Relaxed crystal structures

La3Bi2Se3 (I4/mmm), relaxed in r2SCAN+rVV10:
{"group": "I4/mmm", "cell": {"a": 4.362, "c": 25.055}, "sites": [["La", "2a", 0, 0, 0], ["La", "4e", 0, 0, 0.3569], ["Se", "2b", 0, 0, 0.5], ["Se", "4e", 0, 0, 0.1169], ["Bi", "4d", 0, 0.5, 0.25]]}
